Relaxed point defects in BaIrGa3 (Imma)

Each is one defect in a periodic cell, named by the atoms that it adds and removes. Nearby atoms may have rearranged, and its site needn't be the most stable one. Unless it was free, the lattice is the bulk crystal's, which may come from another functional.

One Ir vacancy (Ba10Ga30Ir9), relaxed in r2SCAN:
49
Lattice="0 -9.7112 0 9.3999 4.8556 -3.6471 12.5332 0 7.2943" pbc="T T T"
Ga 9.404 2.516 -3.092
Ga 7.973 -5.239 -2.161
Ga 10.816 4.479 -2.163
Ga 7.846 0.441 -1.834
Ga 10.981 0.45 -1.847
Ga 4.659 0.488 -1.741
Ba 3.18 -2.459 -0.689
Ba 9.413 -2.467 -0.658
Ga 6.271 -7.203 -0.608
Ga 12.559 2.488 -0.535
Ir 6.312 -4.79 -0.103
Ir 12.464 -4.823 -0.12
Ir 0 -4.856 0
Ir 6.346 0.099 0.034
Ir 12.564 0.074 -0.047
Ba 9.411 2.576 0.533
Ga 6.307 -2.365 0.616
Ga 12.523 -2.405 0.639
Ba 3.173 -7.224 0.697
Ba 15.68 2.419 0.693
Ga 10.964 -4.385 1.828
Ga 13.977 -4.429 1.799
Ga 4.799 -4.317 1.792
Ga 7.856 -4.346 1.796
Ga 10.969 -0.471 1.819
Ga 4.701 -0.445 1.784
Ga 7.956 -0.426 1.848
Ga 17.232 -4.41 1.863
Ga 14.077 -0.51 1.851
Ga 17.134 -0.538 1.855
Ba 6.253 -7.275 2.954
Ga 9.411 -2.45 3.008
Ga 15.626 -2.49 3.031
Ba 18.76 2.369 2.95
Ba 12.523 -7.432 3.114
Ir 15.587 -4.954 3.614
Ir 9.369 -4.929 3.694
Ir 15.621 -0.066 3.75
Ir 9.469 -0.033 3.767
Ga 9.374 -7.344 4.182
Ba 12.521 -2.389 4.305
Ba 18.753 -2.396 4.336
Ga 15.662 2.347 4.255
Ga 17.274 -5.344 5.388
Ga 10.952 -5.306 5.494
Ga 14.087 -5.296 5.481
Ga 11.117 -9.335 5.811
Ga 13.96 0.383 5.809
Ga 12.529 -7.371 6.739
